Relaxed structures from a DFT study of the reaction SiH2CH3* → SiH* + CH4(g) (elimination from an adsorbed fragment; the group's CH3 leaves with one of its own H atoms) at two bonded surface atoms (Ge-SiH2CH3 and Ge-H) on otherwise H-covered Si(110)

They can include metastable forms and reference structures, such as a clean host or a free molecule. Learned potentials proposed many of the starting structures, and made any amorphous part.

A slab (CGe2H28Si59), relaxed in r2SCAN+rVV10 with the first 24 atoms held:
90
Lattice="11.5311 0 0 0 10.8716 0 0 0 25" pbc="T T F"
H 0 0.499 6
H 3.844 0.499 6
H 7.687 0.499 6
H 1.922 3.578 6
H 5.766 3.578 6
H 9.609 3.578 6
H 0 5.934 6
H 3.844 5.934 6
H 7.687 5.934 6
H 1.922 9.014 6
H 5.766 9.014 6
H 9.609 9.014 6
Si 0 1.359 7.217
Si 3.844 1.359 7.217
Si 7.687 1.359 7.217
Si 1.922 2.718 7.217
Si 5.766 2.718 7.217
Si 9.609 2.718 7.217
Si 0 6.795 7.217
Si 3.844 6.795 7.217
Si 7.687 6.795 7.217
Si 1.922 8.154 7.217
Si 5.766 8.154 7.217
Si 9.609 8.154 7.217
Si 0 0 9.129
Si 3.845 0.003 9.13
Si 7.684 0.003 9.13
Si 1.923 4.077 9.129
Si 5.765 4.072 9.143
Si 9.607 4.077 9.127
Si -0.001 5.43 9.125
Si 3.845 5.432 9.129
Si 7.686 5.432 9.127
Si 1.923 9.515 9.129
Si 5.765 9.514 9.129
Si 9.608 9.517 9.128
Si 0 1.367 11.043
Si 3.845 1.364 11.049
Si 7.685 1.366 11.047
Si 9.607 2.722 11.048
Si 3.843 6.79 11.047
Si 7.689 6.792 11.042
Si 11.528 6.787 11.04
Si 1.916 8.143 11.038
Si 5.766 8.146 11.041
Si 9.611 8.149 11.039
Si 1.923 2.722 11.051
Si 5.765 2.728 11.085
Si 1.91 9.506 12.949
Si 3.837 10.844 12.938
Si 7.692 10.86 12.948
Si 0.001 0.007 12.958
Si 1.919 4.082 12.972
Si 5.768 4.096 13.018
Si 9.605 4.078 12.971
Si 3.841 5.443 12.978
Si 7.69 5.447 12.971
Si 11.527 5.438 12.966
Si 5.767 9.507 12.955
Si 9.617 9.514 12.95
Ge 3.816 1.329 14.888
Si 7.713 1.327 14.866
Si 11.524 1.367 14.875
Si 1.894 2.722 14.885
Si 9.604 2.7 14.874
Si 3.836 6.829 14.874
Si 7.698 6.83 14.869
Si 11.529 6.809 14.873
Si 1.912 8.16 14.87
Si 5.767 8.158 14.875
Si 9.619 8.165 14.868
Ge 5.795 2.727 14.992
H 3.775 0.409 16.122
H 7.75 0.436 16.066
H 11.526 0.491 16.087
H 1.898 3.593 16.1
H 9.589 3.566 16.094
H 11.526 5.939 16.089
H 3.822 5.963 16.09
H 7.718 5.962 16.083
H 1.903 9.041 16.078
H 5.768 9.041 16.082
H 9.624 9.043 16.079
Si 5.759 3.538 17.237
H 4.503 4.292 17.487
H 6.909 4.435 17.518
H 5.011 1.351 18.149
H 6.769 1.492 18.226
C 5.833 2.038 18.355
H 5.763 2.351 19.399

A slab (Ge2H24Si59), relaxed in r2SCAN+rVV10 with the first 24 atoms held:
85
Lattice="11.5311 0 0 0 10.8716 0 0 0 25" pbc="T T F"
H 0 0.499 6
H 3.844 0.499 6
H 7.687 0.499 6
H 1.922 3.578 6
H 5.766 3.578 6
H 9.609 3.578 6
H 0 5.934 6
H 3.844 5.934 6
H 7.687 5.934 6
H 1.922 9.014 6
H 5.766 9.014 6
H 9.609 9.014 6
Si 0 1.359 7.217
Si 3.844 1.359 7.217
Si 7.687 1.359 7.217
Si 1.922 2.718 7.217
Si 5.766 2.718 7.217
Si 9.609 2.718 7.217
Si 0 6.795 7.217
Si 3.844 6.795 7.217
Si 7.687 6.795 7.217
Si 1.922 8.154 7.217
Si 5.766 8.154 7.217
Si 9.609 8.154 7.217
Si 0 -0.001 9.128
Si 3.843 0 9.131
Si 7.689 0.001 9.134
Si 1.92 4.079 9.131
Si 5.766 4.073 9.131
Si 9.611 4.071 9.134
Si 3.846 5.432 9.122
Si 7.689 5.431 9.128
Si 11.526 5.437 9.132
Si 1.921 9.515 9.132
Si 5.767 9.517 9.128
Si 9.609 9.518 9.126
Si 1.924 2.71 11.043
Si 5.769 2.706 11.045
Si 3.842 6.813 11.022
Si 7.69 6.803 11.035
Si 11.516 6.807 11.047
Si 1.912 8.151 11.049
Si 0.012 1.344 11.055
Si 3.843 1.346 11.059
Si 7.69 1.356 11.059
Si 9.617 2.707 11.054
Si 5.772 8.164 11.051
Si 9.597 8.177 11.055
Si 5.776 4.082 12.941
Si 3.851 5.403 12.895
Si 7.694 5.444 12.946
Si 7.665 0.061 13.026
Si 1.908 4.071 12.957
Si 9.609 4.077 12.964
Si 11.528 5.438 12.955
Si 1.937 9.465 12.999
Si 5.773 9.525 12.975
Si 9.592 9.55 12.977
Si 0.012 10.852 12.981
Si 3.833 10.851 12.979
Si 3.931 6.754 14.787
Ge 3.811 1.383 14.905
Si 11.493 1.363 14.874
Si 7.624 1.479 14.938
Si 1.854 2.725 14.878
Si 9.595 2.733 14.89
Si 0.004 6.778 14.884
Si 7.746 6.803 14.86
Si 1.964 8.06 14.924
Si 5.818 8.134 14.872
Si 9.644 8.168 14.867
Ge 5.69 2.916 15.025
H 4.183 5.747 16.006
H 11.51 0.502 16.096
H 7.635 0.59 16.14
H 1.804 3.619 16.072
H 9.661 3.625 16.088
H 7.778 5.935 16.071
H 11.479 5.899 16.091
H 2.012 8.924 16.141
H 5.747 8.971 16.107
H 9.631 9.019 16.097
H 3.805 0.492 16.161
Si 5.264 4.536 16.854
H 3.944 3.832 17.147
